Relaxed structures from a DFT study of gaseous BCl2(NHMe); name: dichloro(methylamino)borane

They can include metastable forms and fragments. An ion may have rearranged or come apart. Learned potentials proposed many of the starting structures.

The neutral form of BCl2(NHMe) (1 B, 1 C, 2 Cl, 4 H and 1 N atoms, singlet), relaxed in ωB97X-D3(BJ):
9
pbc="F F F"
B -1.018 -0.566 0.677
Cl -0.41 -2.216 0.824
Cl -2.597 -0.181 1.378
C 1.005 0.323 -0.603
N -0.299 0.428 0.033
H 1.725 0.995 -0.128
H 0.94 0.572 -1.666
H 1.372 -0.698 -0.51
H -0.718 1.344 -0.006

The cation of BCl2(NHMe) (1 B, 1 C, 2 Cl, 4 H and 1 N atoms, charge +1, doublet), relaxed in ωB97X-D3(BJ):
9
pbc="F F F"
B -1.048 -0.66 0.76
Cl -0.385 -2.229 0.816
Cl -2.525 -0.137 1.435
C 0.984 0.299 -0.63
N -0.26 0.423 0.038
H 1.689 1.03 -0.198
H 0.853 0.63 -1.675
H 1.37 -0.714 -0.576
H -0.677 1.357 0.03

The anion of BCl2(NHMe) (1 B, 1 C, 2 Cl, 4 H and 1 N atoms, charge -1, doublet), relaxed in ωB97X-D3(BJ):
9
pbc="F F F"
B -0.956 -0.843 0.43
Cl 0.101 -1.957 1.523
Cl -2.671 -0.581 1.138
C 0.94 0.456 -0.604
N -0.309 0.447 0.127
H 1.352 1.471 -0.653
H 0.85 0.067 -1.635
H 1.664 -0.174 -0.083
H -0.971 1.114 -0.243

The neutral form of BCl(NHMe) (1 B, 1 C, 1 Cl, 4 H and 1 N atoms, doublet), relaxed in ωB97X-D3(BJ):
8
pbc="F F F"
B -0.655 1.194 -0.986
Cl 0.585 1.202 -2.229
C 0.341 -0.619 0.509
N -0.652 0.383 0.13
H 0.79 -0.374 1.475
H -0.113 -1.611 0.572
H 1.127 -0.644 -0.244
H -1.423 0.469 0.774

The cation of BCl(NHMe) (1 B, 1 C, 1 Cl, 4 H and 1 N atoms, charge +1, singlet), relaxed in ωB97X-D3(BJ):
8
pbc="F F F"
B -0.775 0.831 -0.959
Cl -0.987 1.71 -2.314
C 0.698 -0.544 0.52
N -0.585 0.116 0.136
H 1.023 -0.14 1.477
H 0.529 -1.617 0.59
H 1.45 -0.34 -0.24
H -1.352 -0.015 0.79

The anion of BCl(NHMe) (1 B, 1 C, 1 Cl, 4 H and 1 N atoms, charge -1, singlet), relaxed in ωB97X-D3(BJ):
8
pbc="F F F"
B 0.225 1.569 0.239
Cl -0.843 2.784 -0.878
C 0.316 -0.959 0.329
N -0.195 0.282 -0.203
H -0.474 -1.573 0.787
H 0.812 -1.57 -0.44
H 1.05 -0.716 1.099
H -0.891 0.183 -0.932
